Relaxed crystal structures

Bi4O5Te (C2/m), relaxed in r2SCAN+rVV10:
{"group": "C2/m", "cell": {"a": 14.218, "b": 4.192, "c": 13.149, "beta": 101.57}, "sites": [["Bi", "4i", 0.1453, 0.5, 0.9543], ["Bi", "4i", 0.2443, 0.5, 0.2392], ["Bi", "4i", 0.0353, 0.5, 0.6687], ["Bi", "4i", 0.1426, 0, 0.4954], ["Te", "4i", 0.0797, 0, 0.1562], ["O", "4i", 0.213, 0, 0.942], ["O", "4i", 0.3356, 0, 0.2112], ["O", "4i", 0.0881, 0, 0.6474], ["O", "4i", 0.2246, 0.5, 0.4042], ["O", "4i", 0.1057, 0.5, 0.5408]]}

Bi4O5Te (P1), relaxed in r2SCAN+rVV10:
{"group": "P1", "cell": {"a": 7.31, "b": 4.178, "c": 13.106, "alpha": 89.67, "beta": 99.25, "gamma": 105.66}, "sites": [["Bi", "1a", 0.2906, 0.6453, 0.9543], ["Bi", "1a", 0.7171, 0.3477, 0.0337], ["Bi", "1a", 0.5057, 0.7503, 0.2324], ["Bi", "1a", 0.5044, 0.2167, 0.754], ["Bi", "1a", 0.0721, 0.5393, 0.669], ["Bi", "1a", 0.9324, 0.4504, 0.3224], ["Bi", "1a", 0.2976, 0.0805, 0.4822], ["Bi", "1a", 0.7249, 0.8739, 0.4941], ["Te", "1a", 0.1686, 0.0791, 0.1475], ["Te", "1a", 0.8637, 0.9399, 0.8431], ["O", "1a", 0.4331, 0.2151, 0.934], ["O", "1a", 0.5764, 0.7828, 0.0547], ["O", "1a", 0.676, 0.3242, 0.2002], ["O", "1a", 0.3377, 0.6863, 0.7816], ["O", "1a", 0.1996, 0.1134, 0.6477], ["O", "1a", 0.8298, 0.9007, 0.3387], ["O", "1a", 0.4472, 0.7347, 0.4062], ["O", "1a", 0.5442, 0.1088, 0.5935], ["O", "1a", 0.1331, 0.5868, 0.5122], ["O", "1a", 0.7282, 0.3514, 0.4274]]}

Pb2Bi2O4Te (C2/m), relaxed in r2SCAN+rVV10:
{"group": "C2/m", "cell": {"a": 12.749, "b": 4.126, "c": 8.904, "beta": 127.9}, "sites": [["Pb", "4i", 0.2524, 0.5, 0.1632], ["Bi", "4i", 0.0957, 0.5, 0.4115], ["Te", "2a", 0, 0, 0], ["O", "4i", 0.19, 0, 0.54], ["O", "4i", 0.3783, 0, 0.321]]}
